Relaxed structures: P4/nmm PbClF(001) on F-43m GaAs(110)

4 cells of PbClF(001) on 3 of GaAs(110), with [110] along [001]; the film is strained by +3.7% and −2.3% in the plane and −0.5% along its normal. The learned potential PET-MAD placed the film on the substrate, for up to three pairs of terminations. DFT then relaxed up to 6 Å on each side of the interface, with the rest of the substrate held and the rest of the film rigid, and the same atoms of each slab alone.

The interface (36 As, 24 Cl, 24 F, 36 Ga and 24 Pb atoms), relaxed in r2SCAN+rVV10:
144
Lattice="0 5.6497 0 -11.9848 0 0 0 0 60.48" pbc="T T F"
As -7.998 1.229 7.746
As -4.003 1.229 7.746
As -0.008 1.229 7.746
Ga -9.995 2.421 8.415
Ga -6 2.421 8.415
Ga -2.005 2.421 8.415
Ga -7.991 0.015 9.899
Ga -3.996 0.015 9.899
Ga -0.001 0.015 9.899
As -9.99 4.246 9.999
As -5.995 4.246 9.999
As -2 4.246 9.999
As -7.991 1.387 11.965
As -3.996 1.387 11.965
As -0.001 1.387 11.965
Ga -9.987 2.811 11.997
Ga -5.992 2.811 11.997
Ga -1.998 2.811 11.997
Ga -7.99 0 13.979
Ga -3.995 0 13.979
Ga 0 0 13.979
As -9.987 4.237 13.979
As -5.992 4.237 13.979
As -1.997 4.237 13.979
As -7.99 1.412 15.976
As -3.995 1.412 15.976
As 0 1.412 15.976
Ga -9.987 2.825 15.976
Ga -5.992 2.825 15.976
Ga -1.997 2.825 15.976
Ga -7.99 0 17.974
Ga -3.995 0 17.974
Ga 0 0 17.974
As -9.987 4.237 17.974
As -5.992 4.237 17.974
As -1.997 4.237 17.974
As -7.99 1.412 19.971
As -3.995 1.412 19.971
As 0 1.412 19.971
Ga -9.987 2.825 19.971
Ga -5.992 2.825 19.971
Ga -1.997 2.825 19.971
Ga -7.99 0 21.969
Ga -3.995 0 21.969
Ga 0 0 21.969
As -9.987 4.237 21.969
As -5.992 4.237 21.969
As -1.997 4.237 21.969
As -7.99 1.412 23.966
As -3.995 1.412 23.966
As 0 1.412 23.966
Ga -9.987 2.825 23.966
Ga -5.992 2.825 23.966
Ga -1.997 2.825 23.966
Ga -11.983 5.638 25.949
Ga -3.993 5.634 25.945
As -9.986 4.219 25.986
As -5.989 4.217 25.986
As -1.995 4.212 25.985
Ga -7.988 5.645 25.956
As -11.983 1.416 27.957
As -7.986 1.449 27.953
As -3.993 1.403 27.957
Ga -5.977 2.85 28.049
Ga -2 2.829 28.036
Ga -9.993 2.855 28.052
Ga -3.987 5.227 29.546
Ga -0.003 5.241 29.542
Ga -7.982 5.284 29.541
As -1.991 4.017 30.196
As -9.971 4.08 30.199
As -6.003 4.061 30.202
Cl -7.754 5.564 33.209
Cl -10.775 2.604 33.344
Cl -4.652 2.62 33.283
Cl -1.707 5.584 33.309
Pb -7.761 2.674 34.325
Pb -1.767 2.68 34.309
Pb -10.758 5.512 34.356
Pb -4.751 5.514 34.351
F -9.215 1.265 35.789
F -6.246 1.266 35.776
F -3.251 1.264 35.805
F -0.246 1.256 35.822
F -9.214 4.085 35.794
F -6.249 4.091 35.782
F -3.254 4.102 35.808
F -0.248 4.098 35.821
Pb -10.745 2.682 37.255
Pb -4.741 2.685 37.257
Pb -7.741 5.498 37.267
Pb -1.747 5.502 37.264
Cl -7.735 2.679 38.303
Cl -1.743 2.679 38.303
Cl -10.731 5.504 38.303
Cl -4.739 5.504 38.303
Cl -10.729 2.681 40.433
Cl -4.737 2.681 40.433
Cl -7.733 5.506 40.433
Cl -1.74 5.506 40.433
Pb -7.737 2.679 41.478
Pb -1.745 2.679 41.478
Pb -10.733 5.504 41.478
Pb -4.741 5.504 41.478
F -9.235 1.264 42.945
F -6.24 1.265 42.947
F -3.242 1.264 42.945
F -0.248 1.265 42.947
F -9.236 4.089 42.947
F -6.239 4.088 42.945
F -3.244 4.089 42.947
F -0.246 4.088 42.945
Pb -10.731 2.681 44.413
Pb -4.738 2.681 44.413
Pb -7.734 5.506 44.413
Pb -1.742 5.506 44.413
Cl -7.735 2.679 45.458
Cl -1.743 2.679 45.458
Cl -10.731 5.504 45.458
Cl -4.739 5.504 45.458
Cl -10.729 2.681 47.588
Cl -4.737 2.681 47.588
Cl -7.733 5.506 47.588
Cl -1.74 5.506 47.588
Pb -7.737 2.681 48.654
Pb -1.744 2.681 48.654
Pb -10.733 5.506 48.654
Pb -4.74 5.506 48.654
F -9.23 1.269 50.119
F -6.234 1.27 50.126
F -3.238 1.269 50.119
F -0.241 1.27 50.126
F -9.23 4.095 50.126
F -6.234 4.094 50.119
F -3.238 4.095 50.126
F -0.241 4.094 50.119
Pb -10.741 2.683 51.603
Pb -4.749 2.683 51.603
Pb -7.745 5.508 51.603
Pb -1.753 5.508 51.603
Cl -7.72 2.678 52.688
Cl -1.728 2.678 52.688
Cl -10.716 5.503 52.688
Cl -4.724 5.503 52.688

The strained slab of P4/nmm PbClF(001) alone (24 Cl, 24 F and 24 Pb atoms), relaxed in r2SCAN+rVV10:
72
Lattice="0 5.6497 0 -11.9848 0 0 0 0 33.6" pbc="T T F"
Cl -10.663 2.678 7.101
Cl -4.67 2.676 7.101
Cl -7.665 5.502 7.1
Cl -1.672 5.502 7.102
Pb -7.824 2.679 8.181
Pb -1.832 2.679 8.182
Pb -10.82 5.504 8.181
Pb -4.829 5.504 8.183
F -9.236 1.27 9.647
F -6.241 1.258 9.648
F -3.244 1.27 9.647
F -0.247 1.261 9.648
F -9.236 4.085 9.647
F -6.243 4.093 9.648
F -3.243 4.084 9.648
F -0.247 4.095 9.648
Pb -10.754 2.677 11.113
Pb -4.761 2.677 11.111
Pb -7.758 5.501 11.113
Pb -1.766 5.502 11.111
Cl -7.732 2.676 12.164
Cl -1.74 2.676 12.164
Cl -10.728 5.501 12.164
Cl -4.736 5.501 12.164
Cl -10.726 2.679 14.294
Cl -4.734 2.679 14.294
Cl -7.73 5.504 14.294
Cl -1.737 5.504 14.294
Pb -7.734 2.676 15.339
Pb -1.742 2.676 15.339
Pb -10.73 5.501 15.339
Pb -4.738 5.501 15.339
F -9.232 1.261 16.806
F -6.237 1.262 16.808
F -3.239 1.261 16.806
F -0.245 1.262 16.808
F -9.233 4.087 16.808
F -6.236 4.086 16.806
F -3.241 4.087 16.808
F -0.243 4.086 16.806
Pb -10.727 2.679 18.274
Pb -4.735 2.679 18.274
Pb -7.731 5.504 18.274
Pb -1.739 5.504 18.274
Cl -7.732 2.676 19.319
Cl -1.74 2.676 19.319
Cl -10.728 5.501 19.319
Cl -4.736 5.501 19.319
Cl -10.726 2.679 21.449
Cl -4.734 2.679 21.449
Cl -7.73 5.504 21.449
Cl -1.737 5.504 21.449
Pb -7.734 2.679 22.515
Pb -1.741 2.679 22.515
Pb -10.73 5.504 22.515
Pb -4.737 5.504 22.515
F -9.227 1.267 23.98
F -6.231 1.268 23.987
F -3.235 1.267 23.98
F -0.238 1.268 23.987
F -9.227 4.092 23.987
F -6.231 4.092 23.98
F -3.234 4.092 23.987
F -0.238 4.092 23.98
Pb -10.738 2.681 25.464
Pb -4.746 2.681 25.464
Pb -7.742 5.506 25.464
Pb -1.75 5.506 25.464
Cl -7.717 2.676 26.549
Cl -1.724 2.676 26.549
Cl -10.713 5.501 26.549
Cl -4.721 5.501 26.549
